Relaxed surfaces of SrCd2Br6 (C2/m)

Miller indices refer to the conventional cell with roughly a = 7.2 Å, b = 12.4 Å, c = 6.8 Å, beta = 110.7°. A slab's termination, or an adsorbate's site, needn't be the most stable one. Unless it was free, the lattice is the bulk crystal's, which may come from another functional.

A (001) slab (12 Br, 4 Cd and 2 Sr atoms), relaxed in r2SCAN+rVV10:
18
Lattice="7.199 0 0 3.6138 6.2262 0 0 0 24.9429" pbc="T T F"
Br 3.427 2.057 7.75
Br 7.314 4.295 7.75
Br 3.724 6.035 7.751
Sr 6.016 2.054 9.344
Cd 2.422 4.127 9.333
Cd 6.028 6.203 9.333
Br 1.417 2.049 10.91
Br 4.723 4.3 10.933
Br 8.329 6.03 10.91
Br 2.523 0.127 14.033
Br 6.13 1.857 14.01
Br 9.436 4.108 14.033
Cd 1.232 2.03 15.61
Sr 4.836 4.103 15.599
Cd 8.439 6.18 15.61
Br 7.129 0.122 17.192
Br 3.539 1.862 17.193
Br 7.426 4.1 17.193

A (11-2) slab (24 Br, 8 Cd and 4 Sr atoms), relaxed in r2SCAN+rVV10:
36
Lattice="7.199 0 0 1.2105 12.1638 0 0 0 30.1758" pbc="T T F"
Br 1.606 9.122 7.923
Br 4.749 11.646 8.925
Cd 3.66 9.201 9.407
Br 7.298 1.1 10.048
Br 5.676 7.807 10.064
Sr 7.242 10.409 10.201
Br 3.727 2.776 10.978
Cd 2.441 0.352 11.371
Br 2.595 9.943 11.787
Br 7.062 4.62 12.101
Cd 6.041 1.999 12.35
Br 5.965 11.704 12.721
Br 3.726 6.566 13.299
Sr 2.432 3.835 13.519
Br 1.135 1.116 13.694
Br 7.345 8.011 14.137
Cd 6.036 5.561 14.522
Br 5.044 2.97 14.779
Br 3.434 9.966 15.396
Cd 2.442 7.375 15.654
Br 1.133 4.925 16.039
Br 7.342 11.82 16.481
Sr 6.045 9.102 16.657
Br 4.752 6.37 16.877
Br 2.513 1.233 17.455
Cd 2.437 10.937 17.826
Br 1.416 8.316 18.075
Br 5.883 2.993 18.389
Cd 4.826 0.421 18.804
Br 4.751 10.161 19.198
Sr 1.236 2.527 19.975
Br 2.801 5.129 20.112
Br 1.179 11.836 20.128
Cd 4.818 3.736 20.768
Br 3.729 1.291 21.251
Br 6.872 3.814 22.253

A (111) slab (18 Br, 6 Cd and 3 Sr atoms), relaxed in r2SCAN+rVV10:
27
Lattice="7.199 0 0 -2.432 10.4083 0 0 0 28.1986" pbc="T T F"
Br 0.394 3.052 7.906
Br 3.483 5.518 9.097
Cd 2.431 3.026 9.421
Br 4.471 1.624 9.991
Sr 6.018 4.235 10.234
Br 0.073 7.092 10.428
Br 3.694 8.625 11.484
Cd 2.4 6.18 11.627
Br 1.332 3.589 11.825
Cd -1.212 7.724 12.836
Br -0.225 10.345 12.837
Br 4.71 5.253 12.857
Br 6.09 1.717 14.141
Br 1.092 6.676 14.058
Sr 2.375 9.401 14.099
Br 2.471 3.14 15.342
Cd 1.194 0.669 15.362
Br 4.975 8.456 15.361
Br 5.85 4.804 16.374
Cd 4.782 2.213 16.572
Br 1.056 10.177 16.714
Br -0.09 1.301 17.771
Sr 1.163 4.158 17.965
Br 2.71 6.769 18.207
Cd 4.751 5.367 18.778
Br 3.699 2.875 19.101
Br -0.412 5.341 20.292

A (021) slab (18 Br, 6 Cd and 3 Sr atoms), relaxed in r2SCAN+rVV10:
27
Lattice="7.1847 0 0 -1.224 8.8723 0 0 0 29.6985" pbc="T T F"
Br 3.246 3.331 7.82
Cd 1.204 3.038 9.289
Br 0.137 5.541 9.378
Br 6.35 1.559 9.597
Sr 4.812 4.071 10.333
Br 3.542 6.881 10.856
Br 2.283 3.185 11.779
Cd 1.226 5.805 11.96
Br -0.064 8.258 12.149
Br 6.094 4.741 13.074
Cd 4.819 7.207 13.327
Br 5.048 0.927 13.725
Br 2.544 5.997 14.389
Sr 1.224 8.675 14.849
Br 1.128 2.48 15.309
Br 5.809 7.55 15.974
Cd 6.038 1.27 16.371
Br 4.762 3.736 16.624
Br 3.736 0.219 17.55
Cd 2.446 2.672 17.738
Br 1.389 5.293 17.919
Br 0.13 1.597 18.842
Sr 6.045 4.406 19.366
Br 4.507 6.918 20.102
Br 3.535 2.936 20.32
Cd 2.468 5.439 20.409
Br 0.426 5.146 21.878

A (001) slab (18 Br, 6 Cd and 3 Sr atoms), relaxed in r2SCAN+rVV10 with the first 9 atoms held:
27
Lattice="7.199 0 0 3.6138 6.2262 0 0 0 31.2514" pbc="T T F"
Br 2.516 0.118 14.031
Br 6.125 1.865 14.008
Br 9.448 4.109 14.031
Cd 1.231 2.029 15.626
Sr 4.835 4.105 15.626
Cd 8.44 6.18 15.626
Br 7.131 0.118 17.243
Br 3.541 1.866 17.22
Br 7.422 4.1 17.22
Br 3.427 2.057 7.75
Br 7.314 4.295 7.75
Br 3.724 6.035 7.751
Sr 6.016 2.054 9.344
Cd 2.422 4.127 9.333
Cd 6.028 6.203 9.333
Br 1.417 2.049 10.91
Br 4.723 4.3 10.933
Br 8.329 6.03 10.91
Br 1.342 2.18 20.342
Br 4.948 3.909 20.318
Br 8.254 6.16 20.342
Cd 3.643 2.006 21.918
Cd 7.249 4.083 21.918
Sr 3.654 6.156 21.908
Br 5.947 2.175 23.5
Br 2.357 3.914 23.502
Br 6.244 6.152 23.502
